Relaxed structures: amorphous Ni42Zn30P18Au10

A learned potential made each cell by melting and quenching, and DFT then relaxed it at 0 K.

A cell of the glass, with its volume free (10 Au, 42 Ni, 18 P and 30 Zn atoms), relaxed in r2SCAN:
100
Lattice="10.9484 0 0 0 10.9484 0 0 0 10.9484" pbc="T T T"
Ni 4.655 10.249 0.08
P 10.34 0.305 0.298
Zn 2.568 3.504 0.276
Ni 7.659 5.482 0.363
Ni 9.878 6.466 0.433
Ni 9.533 9.111 0.412
P 6.545 0.662 0.542
Ni 8.038 2.805 0.577
Ni 2.72 5.925 0.678
P 6.149 4.005 0.795
Zn 1.086 8.154 0.817
P 5.606 8.36 0.921
Ni 5.389 6.213 1.247
Zn 2.308 10.333 1.403
Ni 10.189 4.154 1.525
P 0.689 5.758 1.461
Ni 3.602 8.124 1.612
Ni 7.593 7.677 1.707
Ni 8.474 0.403 1.797
Ni 10.539 1.838 1.766
Ni 4.296 4.074 1.87
Ni 6.379 10.027 2.02
Ni 6.152 2.15 2.132
Zn 2.032 2.045 2.208
Zn 4.36 0.464 2.346
Ni 10.828 10.239 2.272
Ni 10.293 7.695 2.517
Zn 8.709 5.734 2.63
Ni 1.993 4.552 2.749
P 3.754 6.164 2.745
P 8.728 9.317 2.651
Zn 8.509 2.726 2.924
Ni 1.743 7.034 2.99
P 4.454 2.675 3.484
Zn 6.364 6.464 3.608
Zn 0.224 3.134 3.741
P 0.96 8.919 3.658
Zn 4.735 9.052 3.673
Zn 7.102 0.511 3.943
Au 2.227 0.077 3.967
Ni 7.161 8.9 4.063
Au 9.875 0.84 4.169
Ni 4.333 4.732 4.268
Au 10.834 5.701 4.381
Ni 9.88 8.977 4.513
Ni 2.618 2.729 4.588
Au 6.539 2.926 4.797
Zn 8.619 4.452 4.803
Ni 3.533 7.129 4.766
Ni 8.5 6.946 4.863
Zn 2.095 4.902 5.473
Zn 0.999 7.666 5.741
Zn 0.867 1.407 5.783
Ni 6.578 5.378 5.842
Zn 3.183 9.525 5.841
Au 5.771 10.286 5.839
Zn 6.03 7.735 6.093
Zn 3.444 1.237 6.204
P 4.502 5.766 6.208
Zn 8.518 1.39 6.314
Zn 10.712 3.671 6.3
Zn 8.175 9.233 6.253
Ni 4.421 3.607 6.566
Au 10.408 10.421 6.634
Zn 5.949 1.659 6.96
P 8.155 6.436 6.958
Ni 9.895 7.734 7.151
Ni 1.905 3.005 7.256
Au 8.308 3.892 7.296
Au 3.154 7.529 7.424
Au 0.607 5.737 7.601
Zn 1.259 9.172 7.931
Au 4.281 10.727 8.133
Zn 0.739 0.884 8.332
Zn 3.006 4.877 8.283
Zn 7.043 10.438 8.257
Ni 7.525 7.975 8.392
P 4.972 3.152 8.649
P 8.271 2.132 8.945
Zn 9.442 9.559 8.878
Ni 8.985 5.952 8.994
Zn 5.246 8.49 9.081
Zn 6.249 6.102 9.203
Ni 3.264 1.969 9.307
P 1.184 3.021 9.321
Ni 6.163 1.43 9.47
Zn 0.139 7.515 9.48
Ni 6.881 3.802 9.583
P 3.773 6.591 9.801
Ni 2.834 8.544 9.984
P 2.761 10.804 9.984
Ni 10.161 2.333 10.158
Ni 0.486 4.928 10.192
Ni 0.724 9.934 10.179
Ni 8.407 0.46 10.257
Ni 4.603 4.625 10.265
P 8.237 7.549 10.45
P 9.324 4.334 10.453
Ni 7.04 9.382 10.558
Ni 1.373 1.304 10.857

A cell of the glass, with its volume free (10 Au, 42 Ni, 18 P and 30 Zn atoms), relaxed in r2SCAN:
100
Lattice="10.9253 0 0 0 10.9253 0 0 0 10.9253" pbc="T T T"
P 8.032 4.42 0.048
Zn 0.198 4.315 0.113
Zn 3.806 5.469 0.054
Au 1.412 10.434 0.25
Ni 7.149 7.468 0.536
P 9.622 0.858 0.599
Ni 9.407 6.116 0.577
Zn 5.25 9.052 0.579
Ni 0.633 1.996 0.714
P 9.049 8.459 0.762
Zn 7.442 1.923 1.187
P 1.55 7.122 1.288
P 2.596 2.955 1.388
P 5.582 6.264 1.51
Ni 6.577 4.208 1.684
Ni 1.994 5.06 1.76
Ni 10.298 10.055 1.761
Zn 4.924 2.351 1.852
Ni 9.172 3.888 1.877
Ni 3.666 7.313 1.86
Ni 10.528 7.544 2.276
Au 6.18 10.783 2.443
Zn 1.806 0.709 2.54
P 10.738 5.375 2.453
Ni 1.606 8.938 2.476
Ni 5.982 8.123 2.705
Zn 3.921 9.638 2.801
Ni 8.573 6.171 2.885
Ni 8.444 8.784 2.871
Zn 8.577 0.361 2.958
Zn 10.629 2.255 3.07
Zn 3.944 5.225 3.498
P 7.777 4.171 3.611
Ni 6.256 5.793 3.551
P 10.626 9.185 3.807
Au 4.133 1.195 3.947
Ni 5.821 3.359 4.144
Zn 1.643 4.509 4.077
Zn 2.893 7.682 4.193
Ni 9.989 4.419 4.294
P 7.43 7.535 4.318
Ni 8.495 2.311 4.53
Ni 10.414 0.327 4.583
Ni 9.862 7.307 4.721
Ni 6.958 9.743 4.744
Au 2.145 10.149 4.741
Au 1.663 2.037 4.947
Ni 5.191 7.532 4.968
Zn 6.208 1.256 5.378
Ni 8.01 5.657 5.352
P 8.444 0.323 5.597
Zn 3.845 3.271 5.736
Zn 5.511 5.277 5.816
P 10.647 5.655 5.952
Ni 9.666 9.376 6.042
Zn 10.4 2.413 6.068
Zn 3.08 6.1 6.179
Zn 0.975 8.065 6.229
Ni 1.32 4.305 6.445
P 5.485 9.091 6.388
Zn 7.095 3.376 6.458
Ni 7.507 7.978 6.484
Ni 3.365 8.624 6.516
Zn 3.806 0.259 6.563
Zn 0.765 0.12 6.737
Ni 9.304 4.306 6.989
Ni 6.908 10.484 7.222
Ni 9.721 7.07 7.286
Ni 5.264 7.179 7.524
Ni 9.371 0.355 7.66
Au 2.405 2.152 7.794
Zn 7.382 5.75 7.766
Au 5.485 1.773 7.932
P 8.55 9.248 8.042
Au 4.694 4.604 8.224
P 9.241 2.514 8.255
P 2.109 4.846 8.414
Zn 0.048 9.153 8.448
Zn 3.003 7.272 8.476
Au 2.409 10.116 8.58
Ni 0.243 3.51 8.665
Zn 4.838 9.466 8.834
Ni 7.387 3.472 8.981
P 10.68 6.643 9.197
Zn 0.312 1.038 9.256
Ni 9.244 5.098 9.284
Zn 7.662 0.919 9.357
P 6.395 7.36 9.363
Ni 8.697 7.649 9.541
Ni 7.025 9.45 9.741
Ni 1.619 6.184 10.142
Zn 3.034 1.302 10.21
Ni 2.4 3.643 10.202
Ni 9.434 10.064 10.158
Zn 5.149 3.138 10.325
Ni 6.195 5.431 10.386
Ni 9.369 2.73 10.473
Au 5.475 0.564 10.642
Zn 2.92 8.445 10.658
Ni 0.144 8.089 10.788

A cell of the glass, with its volume free (10 Au, 42 Ni, 18 P and 30 Zn atoms), relaxed in r2SCAN:
100
Lattice="10.9192 0 0 0 10.9192 0 0 0 10.9192" pbc="T T T"
Ni 7.433 1.628 0.114
Au 1.363 9.92 0.218
P 3.717 3.895 0.271
P 9.78 1.434 0.381
Zn 10.571 4.925 0.43
Au 5.076 8.364 0.352
Zn 2.534 1.367 0.473
Au 5.473 5.58 1.004
P 5.764 0.501 1.136
Au 9.6 7.545 1.212
Ni 9.027 3.23 1.349
Zn 7.999 5.473 1.298
Zn 2.569 7.771 1.258
Ni 7.402 9.953 1.413
Zn 2.063 5.317 1.475
Zn 9.985 10.087 1.527
Zn 6.306 3.177 1.713
Zn 3.422 10.024 1.885
Ni 0.186 1.395 2.071
Zn 6.769 7.597 2.176
Ni 4.188 1.346 2.423
Ni 3.885 3.801 2.416
Zn 8.042 1.349 2.508
Ni 0.372 3.767 2.482
P 2.098 2.358 2.765
Ni 3.967 6.516 2.958
Ni 5.627 10.139 3.138
P 9.202 4.396 3.185
Zn 0.18 6.191 3.156
Zn 1.138 10.366 3.229
Ni 6.386 5.237 3.493
Ni 8.568 6.479 3.516
P 7.833 9.897 3.543
Ni 9.694 0.019 3.826
Zn 10.079 8.433 3.765
Au 1.891 7.979 3.941
Ni 2.152 4.797 3.972
P 4.523 8.368 3.989
Ni 5.616 2.88 4.104
P 4.388 4.772 4.322
Ni 3.388 10.216 4.415
P 4.96 0.814 4.469
Zn 9.301 2.3 4.548
Ni 6.742 8.336 4.517
Ni 0.7 1.552 4.572
Ni 7.157 0.769 4.749
Ni 3.101 1.929 4.675
Ni 10.709 4.388 4.867
Ni 8.278 4.48 5.247
P 7.176 6.348 5.282
Ni 5.007 6.683 5.277
P 1.589 3.356 5.549
Ni 8.805 9.489 5.705
Ni 9.379 6.735 5.84
P 10.315 0.254 5.938
P 7.238 2.652 5.912
Zn 1.395 6.219 5.875
Ni 5.864 4.39 6.121
Zn 0.352 8.601 6.055
Ni 3.315 4.593 6.219
Zn 1.813 0.107 6.266
Ni 5.257 1.755 6.406
Zn 3.299 8.273 6.388
Zn 6.401 10.088 6.463
Ni 10.746 2.7 6.806
Ni 8.547 1.132 6.93
P 10.089 4.914 6.864
Ni 7.102 7.623 7.004
Ni 2.601 2.344 7.176
Au 4.028 10.554 7.411
P 9.161 8.131 7.482
P 4.484 3.425 7.69
Au 4.541 6.405 7.777
Au 7.793 5.11 7.912
Ni 10.885 6.795 7.878
Ni 6.783 2.711 8.125
Zn 2.022 5.354 8.291
Au 1.594 9.102 8.308
Ni 7.996 9.724 8.256
Zn 10.588 0.103 8.472
Zn 5.554 8.713 8.562
P 0.848 2.471 8.724
P 7.564 0.849 8.883
Ni 10.565 4.328 8.868
Ni 2.087 0.716 9.007
Zn 4.793 1.437 9.222
Ni 9.386 2.143 9.261
Ni 2.888 3.045 9.475
Ni 5.21 4.109 9.612
Zn 6.409 6.425 9.623
Zn 10.295 8.751 9.732
Zn 9.162 6.3 9.766
Zn 3.705 10.105 10.01
Ni 6.235 10.559 10.131
Zn 7.705 3.917 10.2
Zn 3.633 6.427 10.17
Au 1.074 6.779 10.286
Ni 8.923 10.681 10.298
Zn 7.698 8.486 10.403
Ni 0.531 2.75 10.84

A cell of the glass, with its volume free (10 Au, 42 Ni, 18 P and 30 Zn atoms), relaxed in r2SCAN:
100
Lattice="10.9042 0 0 0 10.9042 0 0 0 10.9042" pbc="T T T"
Ni 3.767 6.109 0.128
P 3.432 3.925 0.265
Ni 1.711 8.834 0.252
P 9.809 0.111 0.394
Ni 8.313 7.17 0.442
Zn 0.022 3.811 0.5
Ni 8.14 9.634 0.473
Ni 5.637 4.503 0.607
Ni 4.15 1.895 0.72
Zn 10.384 8.466 0.831
P 2.193 0.958 0.89
Zn 6.63 2.32 1.161
P 3.402 7.985 1.323
Ni 3.548 10.202 1.257
Ni 0.166 1.409 1.562
Zn 10.063 5.922 1.616
Ni 2.039 3.059 1.83
Zn 9.033 2.692 1.873
Ni 7.806 5.008 1.917
P 7.013 8.183 1.943
Ni 5.252 6.82 2.046
Ni 1.301 7.338 2.166
Zn 5.432 0.389 2.32
Ni 3.674 4.802 2.294
Zn 1.308 9.995 2.39
P 1.499 5.126 2.579
P 5.773 4.785 2.79
Ni 8.989 7.782 2.893
Zn 4.038 2.553 3.225
Zn 4.805 8.968 3.22
Zn 7.783 10.006 3.206
Ni 10.856 3.689 3.281
Zn 9.818 0.721 3.644
Au 7.321 1.608 3.555
Zn 1.31 1.566 3.703
Zn 3.198 6.738 3.696
P 9.12 4.978 3.909
P 0.028 8.31 3.85
Zn 6.838 6.708 4.03
Au 3.38 0.111 4.121
Ni 0.225 6.14 4.063
Ni 7.127 4.138 4.323
Ni 2.206 4.058 4.427
Ni 4.695 4.955 4.709
Ni 0.76 10.237 4.717
Ni 9.35 9.402 4.989
Ni 9.144 2.996 5.097
Ni 8.97 6.778 5.21
Au 5.894 10.536 5.186
Ni 5.345 2.284 5.257
Zn 2.539 8.806 5.334
P 0.365 3.105 5.462
Au 4.778 7.638 5.546
Zn 1.916 6.137 5.914
Zn 7.286 8.473 5.903
Zn 8.225 0.477 6.024
Ni 0.322 7.994 6.039
Ni 10.689 1.078 6.111
P 3.695 3.585 6.056
Zn 2.541 1.381 6.211
P 7.287 3.113 6.285
Ni 10.487 4.996 6.367
Zn 6.431 5.809 6.485
P 10.456 9.904 6.873
Ni 1.727 3.813 6.958
Ni 5.49 3.701 7.246
Zn 4.243 9.865 7.175
Ni 1.634 10.325 7.247
Ni 3.864 5.57 7.267
P 8.829 6.086 7.25
Zn 5.684 1.154 7.419
Ni 9.134 8.262 7.483
Ni 2.622 7.97 7.662
Au 9.009 2.199 7.879
Zn 0.511 6.484 8.013
Zn 5.311 7.672 8.115
Ni 7.728 4.443 8.196
Au 6.899 9.848 8.185
Zn 0.839 1.709 8.256
Zn 3.418 3.516 8.67
Ni 9.477 10.536 8.815
Au 3.459 0.848 8.858
Zn 10.718 4.129 8.869
Ni 7.629 6.86 8.922
Ni 0.239 8.755 8.925
Zn 5.491 5.294 9.14
P 3.025 6.441 9.07
P 2.242 9.564 9.192
Au 5.779 2.567 9.593
P 8.993 8.457 9.634
Zn 7.797 0.962 10.014
Ni 3.834 8.388 9.997
Ni 10.157 1.917 10.133
Ni 0.882 0.086 10.222
Ni 1.895 2.557 10.299
Ni 8.296 3.38 10.497
P 7.502 5.334 10.523
Au 0.796 6.268 10.514
Zn 6.108 8.029 10.578
Au 5.591 10.616 10.583

A cell of the glass, with its volume free (10 Au, 42 Ni, 18 P and 30 Zn atoms), relaxed in r2SCAN:
100
Lattice="10.9127 0 0 0 10.9127 0 0 0 10.9127" pbc="T T T"
Zn 10.202 0.953 0.197
Ni 5.672 0.554 0.323
Zn 4.789 3.242 0.357
Au 10.655 3.413 0.444
P 7.259 2.058 0.552
P 6.957 9.628 0.564
Au 2.007 1.432 0.701
P 7.73 5.429 0.687
Ni 2.739 7.588 0.716
Ni 4.664 9.217 0.782
Ni 9.354 9.663 0.768
P 2.484 9.762 0.83
Ni 6.681 7.455 0.94
Ni 0.535 8.544 1.434
Zn 2.17 3.946 1.584
Ni 8.331 3.554 1.838
Ni 7.826 0.407 1.898
Zn 10.022 5.567 1.913
Zn 4.133 0.463 2.134
Zn 3.897 5.885 2.19
Ni 6.061 2.224 2.484
Zn 9.034 8.132 2.513
P 10.19 10.591 2.539
Ni 1.401 6.236 2.576
Zn 10.352 2.146 2.798
Ni 7.74 6.017 2.831
Ni 6.362 9.362 2.785
Ni 1.572 10.374 2.808
P 5.784 7.216 2.924
Zn 3.686 8.832 3.048
Au 2.448 1.946 3.437
P 1.069 8.133 3.534
P 7.192 3.956 3.589
P 4.615 3.361 3.717
P 6.641 0.432 3.788
Ni 9.472 4.209 3.996
Ni 2.807 4.587 3.965
Ni 8.575 10.432 4.053
Ni 8.17 2.051 4.156
P 0.612 4.891 4.162
Ni 5.617 5.451 4.162
Ni 10.156 6.834 4.208
Ni 10.694 9.518 4.539
Zn 7.698 8.162 4.581
Ni 0.462 2.861 4.921
Ni 5.091 7.984 4.908
Ni 5.321 1.709 4.993
Ni 2.241 9.067 5.05
Zn 4.085 10.557 5.048
Ni 1.732 6.59 5.095
Zn 1.341 0.429 5.204
Zn 8.058 5.727 5.274
P 3.844 6.203 5.37
Ni 6.528 10.032 5.558
Zn 9.886 0.874 5.724
Ni 6.919 3.646 5.716
Ni 4.377 4.134 5.789
Zn 3.076 2.02 6.235
Ni 10.744 5.409 6.233
Zn 9.305 3.358 6.317
P 9.449 7.459 6.292
Ni 9.002 9.569 6.438
Zn 7.444 1.245 6.455
Zn 2.15 4.5 6.717
Zn 6.029 5.635 6.844
Ni 3.299 7.801 6.773
Zn 0.497 9.412 6.923
Ni 7.16 7.869 7.01
P 5.189 8.938 7.027
Zn 5.327 2.617 7.291
P 1.249 6.83 7.262
Ni 5.222 0.223 7.375
Au 0.766 2.539 7.437
Au 2.7 10.505 7.444
Ni 8.666 5.837 7.594
Zn 7.439 3.805 8.108
Zn 7.349 10.135 8.145
Ni 10.367 7.664 8.329
Au 4.192 4.576 8.488
Ni 5.162 7.315 8.528
Au 9.289 1.773 8.611
Zn 10.303 4.408 8.74
P 7.268 6.805 8.932
Zn 9.835 10.145 8.888
Zn 6.523 1.607 9.113
Zn 2.745 6.776 9.058
Zn 1.187 0.823 9.227
Au 3.847 1.555 9.348
Zn 4.555 9.899 9.411
Au 1.34 9.169 9.627
Zn 2.003 3.498 9.703
Ni 8.17 8.502 9.894
Ni 9.116 6.12 10.051
Ni 5.998 5.519 10.243
Ni 7.997 0.215 10.314
Ni 8.124 3.684 10.323
P 10.214 7.934 10.599
P 4.658 7.207 10.682
Au 0.909 5.886 10.824
Ni 3.48 5.264 10.855

A cell of the glass, with its volume free (10 Au, 42 Ni, 18 P and 30 Zn atoms), relaxed in r2SCAN:
100
Lattice="10.8959 0 0 0 10.8959 0 0 0 10.8959" pbc="T T T"
Ni 0.451 10.215 0.049
Zn 10.634 6.025 0.097
Zn 6.117 3.324 0.408
Zn 9.17 3.842 0.363
Zn 9.521 8.188 0.37
Zn 6.632 6.397 0.626
Ni 10.729 1.745 0.665
Zn 2.184 5.579 0.983
Ni 1.197 7.889 1.009
P 3.21 8.973 0.988
Ni 2.766 0.291 1.05
Zn 2.263 2.752 1.112
Zn 9.225 10.572 1.334
Ni 6.685 10.61 1.633
Au 7.976 1.956 1.716
Zn 5.377 8.535 1.738
P 0.8 0.27 1.993
Au 0.178 4.172 2.017
Zn 4.694 4.902 2.088
Zn 7.825 8.438 2.24
Au 7.419 4.604 2.35
Zn 9.275 6.334 2.649
Ni 10.284 8.636 2.701
Ni 4.317 10.575 2.738
Au 4.149 2.437 2.881
Ni 2.004 9.371 2.9
Zn 0.881 6.623 3.115
Zn 3.448 7.17 3.06
Zn 10.187 2.045 3.174
P 6.035 0.94 3.314
Au 2.511 4.599 3.542
Au 5.935 6.796 3.524
Au 8.341 10.693 3.817
Ni 0.113 10.738 3.955
Zn 2.355 0.966 4.088
Zn 9.734 4.35 4.319
Zn 5.603 4.23 4.436
P 0.391 8.588 4.622
P 3.597 9.608 4.577
Zn 7.879 8.243 4.666
Ni 5.808 10.063 4.667
Ni 7.738 5.634 4.967
Ni 9.93 6.863 4.977
Ni 2.322 7.836 5.088
Ni 6.169 1.866 5.317
Ni 9.075 1.966 5.365
Au 0.932 3.099 5.437
Zn 3.589 2.801 5.56
P 7.621 3.571 5.611
Ni 4.655 8.012 5.646
Zn 1.152 5.653 5.693
Au 3.789 5.571 5.825
Ni 9.805 9.653 5.808
P 10.803 0.777 5.887
Ni 1.572 10.128 5.95
Ni 3.952 0.376 5.991
Ni 7.524 10.768 6.395
P 6.289 8.908 6.598
Ni 0.469 7.788 6.783
Zn 6.048 6.276 6.896
Ni 8.203 7.566 6.931
P 9.826 6.101 7.064
P 5.775 0.919 7.292
Ni 7.917 4.913 7.403
Ni 7.482 2.372 7.485
Zn 10.006 3.197 7.462
Zn 5.179 3.588 7.531
Ni 9.508 0.707 7.63
Ni 1.044 1.4 7.594
Zn 2.909 8.006 7.554
Zn 2.289 3.54 7.815
P 9.106 9.387 7.771
P 2.585 10.688 7.789
Ni 4.699 9.965 7.976
Ni 3.773 1.574 8.153
Zn 3.791 5.664 8.378
Ni 0.444 9.89 8.379
Zn 1.207 6.011 8.522
Ni 7.057 9.379 8.544
Ni 10.006 7.635 8.847
Ni 9.69 5.072 9.008
P 7.867 3.694 9.223
Ni 6.092 5.013 9.336
Zn 7.688 6.904 9.291
P 10.584 0.951 9.522
Ni 5.936 1.652 9.454
Zn 5.08 8.097 9.532
Ni 2.735 9.688 9.724
P 0.983 8.299 9.775
Ni 9.084 10.14 9.771
Ni 1.864 1.35 9.854
Ni 8.462 1.685 9.944
Ni 4.005 3.497 9.876
Au 0.971 3.874 9.996
Ni 2.892 7.201 10.14
P 7.055 10.855 10.343
P 3.977 1.37 10.429
P 4.338 5.55 10.704
Ni 4.92 10.308 10.801
Ni 7.077 8.721 10.876
